Relaxed structures from a DFT study of these cases:
- an O vacancy near the interface of amorphous HfO2 on amorphous InGaZn4O7
- an O vacancy with added H near the interface of amorphous HfO2 on amorphous InGaZn4O7

They can include metastable forms and reference structures, such as a clean host or a free molecule. Learned potentials proposed many of the starting structures, and made any amorphous part.

A periodic cell (Ga11HHf40In11O156Zn44, charge +3), relaxed in HSE06:
263
Lattice="11 0 0 0 11 0 0 0 26.5684" pbc="T T T"
O 4.349 8.558 0.207
O 10.934 7.1 0.586
In 1.486 2.454 0.84
O 2.826 6.452 0.844
O 6.79 8.897 0.909
O 9.702 9.499 0.858
Zn 0.198 10.731 1.03
Zn 7.395 7.027 1.09
O 6.234 5.477 1.334
Zn 5.898 1.724 1.361
O 1.137 4.397 1.415
Zn 2.836 8.377 1.486
In 7.962 10.474 1.554
O 5.145 10.905 1.588
O 1.828 9.941 1.748
O 10.903 1.504 2.006
Zn 4.524 5.992 1.963
Zn 10.153 8.012 2.124
Zn 3.337 0.039 2.284
O 7.841 1.324 2.422
O 2.628 1.9 2.546
Zn 5.553 9.056 2.475
O 5.471 3.155 2.577
O 8.972 4.01 2.683
Zn 6.999 4.279 2.687
Zn 1.781 5.604 2.659
Ga 9.354 2.251 2.78
O 8.574 7.08 2.775
O 4.28 7.701 2.93
O 3.481 5.263 3.594
O 7.108 9.793 3.58
Zn 1.02 1.68 3.671
In 3.853 3.114 3.789
O 0.396 6.212 3.933
O 10.323 9.023 3.975
In 9.213 5.515 4.131
O 4.031 10.569 4.133
Zn 5.896 0.156 4.338
Zn 8.233 8.42 4.277
O 10.102 1.794 4.504
O 7.234 4.814 4.617
Ga 3.728 6.95 4.627
O 2.271 8.281 4.627
Ga 0.495 7.855 4.813
Zn 10.266 10.831 4.788
O 5.203 1.994 5.018
O 1.956 3.055 5.069
O 1.304 0.195 5.181
Ga 2.768 9.963 5.238
Zn 1.155 4.898 5.443
Zn 6.542 3.281 5.463
O 8.513 7.058 5.633
O 5.194 7.333 5.697
O 10.254 4.692 5.931
O 2.63 6.025 6.103
Zn 6.653 6.056 6.079
Zn 9.698 2.827 6.175
Ga 1.619 1.698 6.297
O 6.174 10.757 6.342
O 9.241 10.585 6.384
O 0.291 7.767 6.664
Zn 5.578 8.918 6.693
Zn 4.898 1.26 6.765
O 7.865 2.366 6.788
O 5.486 4.444 6.823
Ga 7.777 0.465 7.029
O 3.186 9.38 6.997
O 3.034 1.106 7.261
In 9.557 6.446 7.348
Zn 2.252 7.589 7.323
Zn 3.822 5.155 7.372
Zn 10.297 9.373 7.398
O 0.275 2.139 7.486
O 7.68 5.54 7.962
In 6.671 3.66 8.413
O 6.377 8.324 8.367
Ga 2.672 10.629 8.394
O 5.328 2.039 8.482
O 0.805 10.215 8.455
Zn 0.818 3.909 8.567
O 2.712 4.156 8.714
O 7.603 0.24 8.811
O 10.606 5.359 8.761
O 3.438 6.989 8.821
O 9.41 8.319 8.789
Ga 0.317 1.008 9.195
Zn 3.471 2.434 9.229
Zn 4.654 8.413 9.442
In 6.802 6.498 9.597
O 4.089 10.274 9.58
H 9.935 3.069 9.701
Zn 5.652 0.644 9.807
O 2.087 1.066 9.757
In 7.673 9.373 9.828
O 10.817 2.758 9.939
O 5.413 4.921 9.953
O 10.041 0.179 10.25
In 10.876 9.17 10.297
O 7.518 3.196 10.37
In 3.377 5.552 10.364
Ga 10.332 6.009 10.444
Zn 8.224 1.343 10.477
O 0.599 7.276 10.727
O 8.479 6.215 10.882
O 6.069 8.029 10.851
O 4.3 2.003 10.991
O 6.91 0.008 11.169
Zn 5.644 3.419 11.366
In 3.265 0.011 11.523
O 8.991 9.006 11.478
O 1.567 9.782 11.579
Zn 8.441 4.396 11.703
O 10.467 4.696 11.769
O 2.475 4.494 11.87
Zn 10.79 2.765 11.972
O 3.713 6.934 12.028
Zn 2.031 7.955 11.986
Zn 9.415 10.783 12.226
O 9.096 1.741 12.329
Zn 2.842 2.658 12.415
Zn 8.291 7.501 12.545
O 4.67 9.797 12.55
Ga 5.135 8.007 12.584
Zn 6.319 10.841 12.999
O 1.05 1.919 13.076
O 5.166 4.065 13.132
Zn 0.263 5.683 13.26
O 3.691 1.022 13.417
O 6.538 7.095 13.41
Zn 3.456 5.183 13.486
O 8.164 4.187 13.597
O 1.333 7.273 13.637
O 6.533 1.675 13.803
O 10.18 10.108 13.848
Zn 0.899 0.121 13.943
Ga 8.246 2.357 13.906
O 9.549 6.749 13.886
Zn 6.447 5.149 14.027
O 7.17 9.635 14.298
O 2.983 3.307 14.41
Zn 10.719 8.277 14.357
Zn 4.012 10.341 14.607
Hf 4.81 2.31 14.695
O 10.88 4.367 14.719
O 4.494 8.309 14.683
O 2.08 9.854 14.878
Hf 1.189 2.886 15.092
O 9.255 1.561 15.209
O 3.07 5.869 15.312
Hf 2.51 7.811 15.335
Hf 9.214 5.365 15.441
Hf 8.732 10.373 15.415
Hf 6.494 7.932 15.513
O 7.225 5.982 15.656
O 0.965 1.071 15.761
O 4.749 0.732 15.997
O 5.151 3.855 15.986
O 0.607 7.785 16.098
O 8.476 8.391 16.12
O 8.182 3.827 16.255
O 10.348 9.98 16.522
O 7.536 0.462 16.607
O 1.887 3.507 16.882
O 5.227 6.526 17.002
O 5.851 9.099 17.027
Hf 1.347 10.389 16.963
Hf 3.446 4.847 17.055
O 2.865 8.825 17.123
Hf 8.732 2.113 17.233
O 9.745 6.063 17.232
Hf 6.56 4.714 17.41
Hf 10.137 8.069 17.48
Hf 5.807 0.092 17.686
O 10.209 3.524 18.078
O 1.974 0.803 18.159
Hf 4.413 7.946 18.179
O 10.103 1.012 18.296
O 7.2 2.849 18.316
O 2.937 6.288 18.375
O 4.819 4.247 18.472
Hf 0.884 2.384 18.558
O 0.37 9.418 18.609
O 7.589 5.827 18.782
O 8.761 8.664 18.934
O 4.651 9.904 18.94
O 7.399 0.243 19.056
O 5.057 1.494 19.229
Hf 9.464 5.11 19.234
O 2.214 3.804 19.376
O 0.286 6.911 19.374
Hf 9.284 10.62 19.585
O 5.554 7.448 19.841
Hf 4.114 3.233 20.085
Hf 1.778 5.68 20.158
Hf 7.114 1.96 20.32
Hf 7.599 7.697 20.289
O 8.575 3.613 20.382
Hf 1.003 8.755 20.39
O 0.531 1.988 20.527
O 2.333 10.307 20.553
Hf 4.29 10.956 20.561
O 10.859 4.702 20.756
O 2.654 7.567 20.762
O 8.892 1.101 20.868
O 8.914 6.405 20.939
O 5.832 3.403 21.112
O 10.797 10.31 21.051
O 3.269 1.658 21.165
O 3.555 5.033 21.229
O 8.268 9.498 21.302
O 6.079 0.505 21.463
Hf 9.919 2.709 21.586
Hf 4.632 7.334 21.692
Hf 1.522 0.709 21.813
O 4.645 9.411 21.893
O 10.89 7.951 22.091
O 6.647 7.948 22.174
O 1.344 5.893 22.372
Hf 10.153 5.874 22.474
O 7.802 2.497 22.691
O 5.692 5.859 22.719
Hf 6.507 10.007 22.724
Hf 9.803 9.824 22.839
O 10.794 1.122 22.949
O 1.699 3.246 22.992
Hf 6.484 4.032 22.967
O 1.61 9.69 22.967
O 10.242 3.906 23.199
Hf 2.928 4.664 23.171
O 8.221 5.452 23.436
O 3.525 7.208 23.418
Hf 1.508 7.703 23.432
O 4.576 3.441 23.641
O 8.209 10.822 23.6
O 2.345 0.96 23.751
O 8.794 8.212 23.793
Hf 7.048 7.035 24.106
O 5.67 0.544 24.264
Hf 0.478 2.437 24.476
O 10.958 6.683 24.519
O 5.991 8.851 24.532
Hf 7.703 1.472 24.648
O 10.758 9.618 24.704
Hf 4.013 1.839 24.843
Zn 9.054 4.095 24.873
Hf 1.806 10.404 24.935
O 7.112 3.533 24.969
O 2.48 5.589 24.972
O 9.486 2.039 25.113
O 5.54 6.111 25.329
O 2.122 8.389 25.276
Hf 3.837 7.117 25.517
O 2.33 2.85 25.586
Hf 9.826 8.059 25.618
O 10.885 4.072 25.699
O 3.612 10.968 25.775
O 8.19 6.931 25.897
O 0.805 0.813 26.044
Hf 5.501 10.135 26.074
Zn 5.853 4.354 26.259
Hf 0.965 5.585 26.322
O 7.169 0.422 26.383
O 5.015 2.579 26.39

A periodic cell (Ga11HHf40In11O156Zn44, charge +1), relaxed in HSE06:
263
Lattice="11 0 0 0 11 0 0 0 26.5684" pbc="T T T"
O 4.367 8.562 0.169
O 10.934 7.078 0.535
O 2.883 6.445 0.715
In 1.456 2.483 0.82
O 6.757 8.922 0.93
O 9.71 9.462 0.872
Zn 0.17 10.737 1.032
Zn 7.326 7.054 1.083
O 6.157 5.503 1.325
Zn 5.916 1.732 1.397
O 1.19 4.432 1.451
Zn 2.844 8.349 1.464
O 5.141 10.927 1.532
O 1.839 9.933 1.624
In 7.978 10.463 1.57
O 10.871 1.54 1.991
Zn 4.428 5.995 1.987
Zn 3.321 0.05 2.2
Zn 10.168 7.908 2.155
O 7.832 1.373 2.318
O 2.611 1.882 2.471
Zn 5.509 9.096 2.509
O 5.411 3.175 2.566
O 8.894 4.072 2.67
Zn 6.92 4.316 2.697
Ga 9.318 2.315 2.759
O 8.446 7.183 2.758
Zn 1.57 5.498 2.918
O 4.212 7.735 2.93
O 3.379 5.317 3.604
O 0.14 6.557 3.603
O 7.052 9.89 3.576
Zn 1.007 1.716 3.655
In 3.807 3.117 3.77
O 10.221 9.182 3.966
In 9.066 5.645 4.095
O 3.994 10.609 4.064
Zn 8.202 8.55 4.315
Zn 5.835 0.179 4.421
O 10.042 1.883 4.483
O 7.108 4.864 4.612
O 2.193 8.352 4.633
Ga 3.592 6.979 4.67
Ga 0.398 7.975 4.765
Zn 10.212 10.941 4.821
O 2.017 3.046 4.92
O 5.154 2.026 5.056
O 1.285 0.273 5.212
Ga 2.753 10.024 5.214
Zn 6.454 3.349 5.529
O 8.311 7.16 5.648
O 5.053 7.358 5.73
O 10.112 4.934 5.791
Zn 1.085 4.693 5.886
Zn 9.627 3.028 6.118
Zn 6.543 6.13 6.081
O 2.447 6.059 6.163
Ga 1.613 1.803 6.303
O 9.209 10.585 6.405
O 6.134 10.803 6.408
O 0.131 7.842 6.572
Zn 4.829 1.292 6.809
O 7.834 2.428 6.773
Zn 5.361 8.944 6.828
O 5.382 4.502 6.898
O 3.318 9.504 6.93
Ga 7.769 0.519 7.023
O 0.451 3.012 7.014
In 9.468 6.553 7.313
O 2.957 1.178 7.355
Zn 3.751 5.36 7.48
Zn 2.014 7.729 7.512
Zn 10.363 9.474 7.483
H 0.128 0.619 7.771
O 7.642 5.559 7.988
O 6.278 8.348 8.445
Ga 2.672 10.556 8.443
O 5.277 2.052 8.549
In 6.594 3.713 8.462
O 1.19 9.377 8.593
O 10.688 5.612 8.719
O 7.664 0.29 8.817
Zn 0.66 3.949 8.761
O 3.411 6.971 8.756
O 9.376 8.37 8.794
O 2.631 4.208 8.903
Zn 3.354 2.421 9.214
Ga 0.246 1.029 9.299
In 6.784 6.537 9.621
O 4.145 10.274 9.63
Zn 5.74 0.549 9.67
Zn 4.585 8.346 9.678
O 2.05 0.868 9.766
O 10.686 2.663 9.827
In 7.72 9.388 9.85
O 5.357 5.004 10.035
O 10.13 0.001 10.328
In 10.926 9.063 10.336
O 7.373 3.201 10.432
In 3.293 5.609 10.418
Ga 10.313 6.023 10.446
Zn 8.265 1.42 10.452
O 8.475 6.178 10.881
O 6.259 8.092 10.943
O 0.597 7.228 10.955
O 6.926 0.056 11.143
O 4.065 2.178 11.056
Zn 5.568 3.439 11.372
In 3.32 0.076 11.538
O 9.018 8.956 11.515
Zn 8.492 4.335 11.633
O 3.764 7.369 11.56
O 10.505 4.646 11.693
Zn 10.784 2.679 11.757
O 1.562 9.925 11.9
Zn 2.053 8.066 12.116
O 2.438 4.771 12.153
Zn 9.464 10.728 12.236
O 9.097 1.679 12.307
Zn 2.754 2.766 12.417
Zn 8.293 7.462 12.53
Ga 5.189 8.058 12.584
O 4.726 9.85 12.61
O 1.033 1.922 12.978
Zn 6.396 10.856 12.978
Zn 0.599 5.5 13.088
O 5.157 4.045 13.204
O 6.534 7.053 13.409
O 3.709 1.016 13.456
O 8.214 4.156 13.552
O 1.44 7.19 13.709
Zn 1.048 10.929 13.706
O 6.561 1.67 13.834
Zn 3.508 5.027 13.813
Ga 8.284 2.333 13.881
O 9.553 6.715 13.875
O 10.212 10.031 13.878
Zn 6.521 5.127 13.956
Zn 10.754 8.17 14.301
O 7.169 9.605 14.282
O 2.935 3.213 14.443
O 10.94 4.328 14.637
O 4.498 8.17 14.619
Zn 4.065 10.309 14.583
Hf 4.809 2.253 14.706
O 2.193 9.766 14.887
Hf 1.103 2.722 15.008
O 9.32 1.569 15.191
Hf 9.279 5.306 15.343
Hf 2.57 7.749 15.398
Hf 8.744 10.349 15.374
O 3.045 5.786 15.521
Hf 6.512 7.864 15.509
O 0.966 0.878 15.597
O 7.265 5.921 15.611
O 4.765 0.695 16.011
O 5.06 3.794 16.06
O 0.631 7.956 16.115
O 8.465 8.368 16.108
O 8.191 3.792 16.225
O 7.541 0.477 16.549
O 10.245 10.013 16.62
O 1.798 3.329 16.828
Hf 1.304 10.289 16.864
O 5.377 6.577 17.005
O 5.84 9.114 16.965
O 9.813 6.043 17.14
Hf 8.731 2.096 17.217
Hf 3.354 4.641 17.197
O 2.9 8.761 17.171
Hf 6.582 4.718 17.367
Hf 10.091 8.049 17.45
Hf 5.845 0.069 17.661
O 1.927 0.708 18.075
O 10.231 3.514 18.058
Hf 4.473 7.919 18.178
O 10.13 1.035 18.302
O 7.223 2.845 18.313
O 2.99 6.242 18.392
Hf 0.884 2.303 18.52
O 4.88 4.257 18.521
O 0.332 9.377 18.624
O 7.662 5.798 18.744
O 8.748 8.64 18.92
O 7.469 0.251 19.012
O 4.737 9.865 18.957
O 5.081 1.47 19.212
O 2.314 3.799 19.212
Hf 9.53 5.09 19.195
O 0.307 6.85 19.363
Hf 9.339 10.59 19.557
O 5.609 7.413 19.844
Hf 4.175 3.206 20.1
Hf 1.827 5.658 20.129
Hf 7.18 1.951 20.303
Hf 7.642 7.669 20.298
O 8.628 3.599 20.369
Hf 1.04 8.736 20.368
O 0.607 1.978 20.518
O 2.377 10.282 20.544
Hf 4.337 10.938 20.55
O 10.917 4.654 20.735
O 2.702 7.54 20.724
O 8.953 1.086 20.846
O 8.957 6.374 20.935
O 10.85 10.301 21.042
O 5.885 3.376 21.114
O 3.31 1.635 21.167
O 3.559 4.96 21.214
O 8.327 9.481 21.284
O 6.135 0.485 21.431
Hf 9.98 2.7 21.567
Hf 4.673 7.346 21.685
Hf 1.562 0.681 21.817
O 4.683 9.411 21.895
O 10.934 7.943 22.067
O 6.686 7.956 22.17
O 1.38 5.881 22.342
Hf 10.198 5.857 22.466
O 7.843 2.493 22.678
O 5.738 5.849 22.663
Hf 6.553 10.011 22.724
Hf 9.85 9.816 22.83
O 10.827 1.111 22.934
O 1.723 3.218 22.968
Hf 6.53 4.026 22.971
O 1.629 9.683 22.978
O 10.283 3.898 23.191
Hf 2.947 4.635 23.157
O 8.26 5.444 23.441
O 3.56 7.217 23.388
Hf 1.538 7.679 23.43
O 4.611 3.436 23.634
O 8.256 10.829 23.572
O 2.356 0.953 23.759
O 8.826 8.209 23.774
Hf 7.085 7.035 24.093
O 5.71 0.544 24.233
Hf 0.522 2.418 24.469
O 10.969 6.676 24.485
O 6.032 8.848 24.518
Hf 7.739 1.461 24.649
O 10.773 9.623 24.714
Hf 4.048 1.833 24.845
Zn 9.111 4.082 24.876
O 2.474 5.61 24.899
O 7.157 3.528 24.969
Hf 1.827 10.391 24.954
O 9.525 2.042 25.099
O 5.573 6.087 25.276
O 2.141 8.376 25.262
Hf 3.876 7.113 25.496
O 2.377 2.855 25.581
Hf 9.84 8.058 25.622
O 10.959 4.05 25.717
O 3.643 10.967 25.748
O 8.179 6.966 25.901
O 0.818 0.823 26.036
Hf 5.534 10.131 26.074
O 7.243 0.358 26.333
Zn 5.878 4.355 26.258
Hf 1.035 5.599 26.344
O 5.085 2.554 26.371

A periodic cell (Ga11Hf40In11O157Zn44), relaxed in r2SCAN:
263
Lattice="11 0 0 0 11 0 0 0 26.5684" pbc="T T T"
O 4.33 8.548 0.14
O 10.924 7.057 0.547
O 2.894 6.373 0.674
In 1.412 2.463 0.867
O 9.658 9.415 0.878
O 6.681 8.891 0.95
Zn 0.095 10.711 1.018
Zn 7.255 7.03 1.085
O 6.102 5.476 1.314
Zn 5.773 1.748 1.495
O 1.168 4.421 1.49
Zn 2.817 8.299 1.472
O 1.823 9.916 1.457
O 5.098 10.922 1.53
In 7.921 10.42 1.614
O 10.761 1.489 1.951
Zn 4.35 5.86 2.028
Zn 3.258 0.018 2.192
Zn 10.118 7.86 2.169
O 7.648 1.339 2.382
O 5.172 3.247 2.538
O 2.489 1.834 2.587
O 8.796 3.982 2.56
Zn 5.425 9.042 2.56
Zn 6.811 4.22 2.66
O 8.392 7.103 2.72
Ga 9.2 2.227 2.756
O 4.13 7.656 2.89
Zn 1.442 5.374 3.061
O 0.032 6.492 3.636
O 7.013 9.813 3.573
Zn 0.853 1.624 3.676
O 3.274 5.278 3.674
In 3.661 3.111 3.905
In 9.017 5.504 4.024
O 10.137 9.106 3.951
O 4.001 10.475 3.983
Zn 5.819 0.184 4.342
Zn 8.124 8.432 4.283
O 9.937 1.727 4.459
O 7.042 4.735 4.553
O 2.117 8.312 4.587
Ga 3.498 6.952 4.697
Ga 0.329 7.933 4.782
Zn 10.173 10.807 4.906
O 5.078 1.97 5.035
O 1.794 3.108 5.12
O 1.271 0.178 5.152
Ga 2.754 9.956 5.185
Zn 6.408 3.263 5.556
O 8.211 7.002 5.573
O 5.041 7.372 5.608
O 10.066 4.65 5.699
Zn 6.421 6.057 5.917
Zn 9.574 2.813 6.138
Zn 1.004 4.827 6.105
Ga 1.536 1.69 6.291
O 2.465 6.109 6.275
O 6.137 10.748 6.307
O 9.257 10.433 6.546
O 0.021 7.709 6.566
Zn 5.383 8.931 6.691
Zn 4.819 1.185 6.795
O 7.764 2.303 6.77
O 5.415 4.541 6.915
O 3.401 9.567 6.895
Ga 7.761 0.394 6.991
In 9.398 6.336 7.177
O 2.946 1.207 7.33
O 0.03 1.971 7.289
Zn 3.741 5.294 7.544
Zn 10.296 9.238 7.641
Zn 1.801 7.499 7.787
O 0.045 5.18 7.993
O 7.806 5.336 8.107
O 6.365 8.287 8.297
Ga 2.629 10.567 8.362
O 5.238 2.026 8.515
In 6.668 3.588 8.46
O 1.128 9.408 8.535
O 7.527 0.158 8.774
O 0.601 6.211 8.94
O 3.479 6.991 8.885
O 9.345 7.904 8.865
O 2.685 4.214 9.029
Ga 0.167 1.448 9.054
Zn 3.333 2.398 9.178
Zn 4.66 8.444 9.385
In 6.799 6.481 9.534
Zn 5.721 0.529 9.623
O 1.863 0.889 9.63
O 4.077 10.303 9.604
In 7.692 9.31 9.798
O 10.023 0.232 9.87
Zn 0.897 4.367 9.92
O 10.72 2.857 10.113
O 5.474 4.904 10.066
Ga 10.179 6.776 10.296
Zn 8.288 1.292 10.442
O 7.508 3.114 10.47
In 3.519 5.6 10.503
In 0.216 9.686 10.536
O 6.058 8.071 10.816
O 8.387 6.3 10.924
O 4.079 2.152 11.048
O 0.585 7.735 11.012
O 6.851 0.042 11.143
O 10.628 5.159 11.308
Zn 5.708 3.355 11.401
Zn 8.784 4.386 11.402
O 9.068 9.002 11.387
In 3.467 0.115 11.563
Zn 10.759 2.137 11.842
O 2.318 4.674 12.032
O 1.74 10.02 12.006
O 3.792 6.959 12.184
Zn 2.143 8.065 12.152
O 9.062 1.431 12.394
Zn 2.788 2.774 12.411
Zn 8.365 7.506 12.544
Ga 5.263 8.046 12.54
Zn 8.921 10.476 12.576
O 4.735 9.797 12.667
Zn 6.256 0.049 12.982
Zn 0.582 5.541 12.956
O 1.123 1.836 13.055
O 5.185 4.114 13.169
O 8.36 4.164 13.401
O 3.853 1.025 13.503
O 6.627 7.186 13.463
Zn 3.524 5.218 13.626
O 1.462 7.186 13.734
Zn 6.643 5.168 13.774
Zn 1.068 10.93 13.809
O 6.587 1.814 13.851
Ga 8.348 2.358 13.892
O 9.585 6.736 13.867
O 10.323 9.987 13.918
O 7.518 9.904 13.953
Zn 10.816 8.151 14.337
O 2.978 3.294 14.394
O 10.99 4.336 14.536
Hf 4.845 2.351 14.731
Zn 4.12 10.335 14.671
O 4.59 8.287 14.821
O 2.232 9.8 14.948
Hf 1.171 2.77 15.025
O 9.403 1.582 15.211
Hf 9.31 5.278 15.264
Hf 2.615 7.765 15.411
Hf 8.839 10.349 15.439
O 3.156 5.822 15.479
O 7.263 5.852 15.554
Hf 6.491 7.768 15.619
O 1.033 0.943 15.71
O 4.823 0.761 16.055
O 5.088 3.837 16.103
O 8.439 8.4 16.08
O 8.221 3.749 16.156
O 0.698 7.883 16.159
O 7.597 0.471 16.57
O 10.349 9.961 16.677
O 1.862 3.384 16.837
Hf 1.381 10.307 16.936
O 5.446 6.603 17.043
O 5.927 9.137 17.046
O 9.79 6.021 17.052
Hf 8.789 2.103 17.215
Hf 3.404 4.705 17.173
O 2.938 8.803 17.206
Hf 6.637 4.697 17.359
Hf 10.18 7.985 17.496
Hf 5.883 0.1 17.689
O 10.262 3.519 18.046
O 2.004 0.722 18.165
Hf 4.498 7.973 18.211
O 10.182 1.018 18.312
O 7.266 2.866 18.302
O 3.015 6.287 18.386
Hf 0.926 2.317 18.528
O 4.919 4.314 18.535
O 7.703 5.821 18.716
O 0.46 9.299 18.677
O 8.801 8.654 18.921
O 7.49 0.277 19.042
O 4.726 9.917 18.985
O 5.123 1.519 19.235
O 2.315 3.833 19.239
Hf 9.579 5.122 19.172
O 0.197 6.702 19.202
Hf 9.347 10.607 19.587
O 5.626 7.433 19.853
Hf 4.202 3.262 20.098
Hf 1.8 5.675 20.117
Hf 7.205 1.996 20.328
Hf 7.666 7.695 20.299
O 8.646 3.625 20.372
O 0.618 2.02 20.523
Hf 1.116 8.853 20.471
Hf 4.373 0.004 20.587
O 2.408 10.366 20.629
O 2.7 7.56 20.711
O 10.92 4.665 20.763
O 8.971 1.118 20.861
O 8.947 6.386 20.951
O 5.902 3.424 21.127
O 10.862 10.367 21.072
O 3.347 1.707 21.2
O 3.558 4.992 21.222
O 8.346 9.501 21.289
O 6.168 0.522 21.46
Hf 9.987 2.744 21.585
Hf 4.683 7.351 21.698
Hf 1.58 0.788 21.872
O 4.701 9.434 21.893
O 10.947 7.943 22.05
O 6.699 7.97 22.172
O 1.382 5.875 22.331
Hf 10.175 5.878 22.497
O 7.847 2.524 22.68
O 5.742 5.862 22.655
Hf 6.572 10.018 22.738
O 1.696 3.145 22.936
Hf 9.882 9.841 22.867
O 10.816 1.129 22.965
Hf 6.525 4.038 23.004
O 1.585 9.667 23.008
Hf 2.906 4.591 23.141
O 10.28 3.921 23.227
O 3.572 7.269 23.398
O 8.25 5.446 23.463
Hf 1.537 7.652 23.457
O 4.594 3.439 23.645
O 8.272 10.855 23.57
O 2.365 0.929 23.802
O 8.839 8.211 23.77
Hf 7.08 7.049 24.099
O 5.704 0.555 24.236
Hf 0.494 2.409 24.519
O 10.942 6.67 24.482
O 6.054 8.863 24.52
Hf 7.719 1.45 24.692
O 2.426 5.611 24.842
O 10.742 9.651 24.767
Hf 4.043 1.827 24.867
Zn 9.101 4.091 24.91
O 7.156 3.526 24.996
Hf 1.82 10.366 25.016
O 9.511 2.041 25.13
O 5.575 6.066 25.258
O 2.097 8.34 25.294
Hf 3.871 7.078 25.501
O 2.364 2.865 25.608
Hf 9.822 8.054 25.647
O 10.943 4.048 25.746
O 3.639 10.967 25.772
O 8.152 6.978 25.911
O 0.794 0.828 26.043
Hf 5.52 10.116 26.097
O 7.272 0.293 26.324
Zn 5.87 4.339 26.276
O 5.1 2.527 26.381
Hf 1.045 5.589 26.377
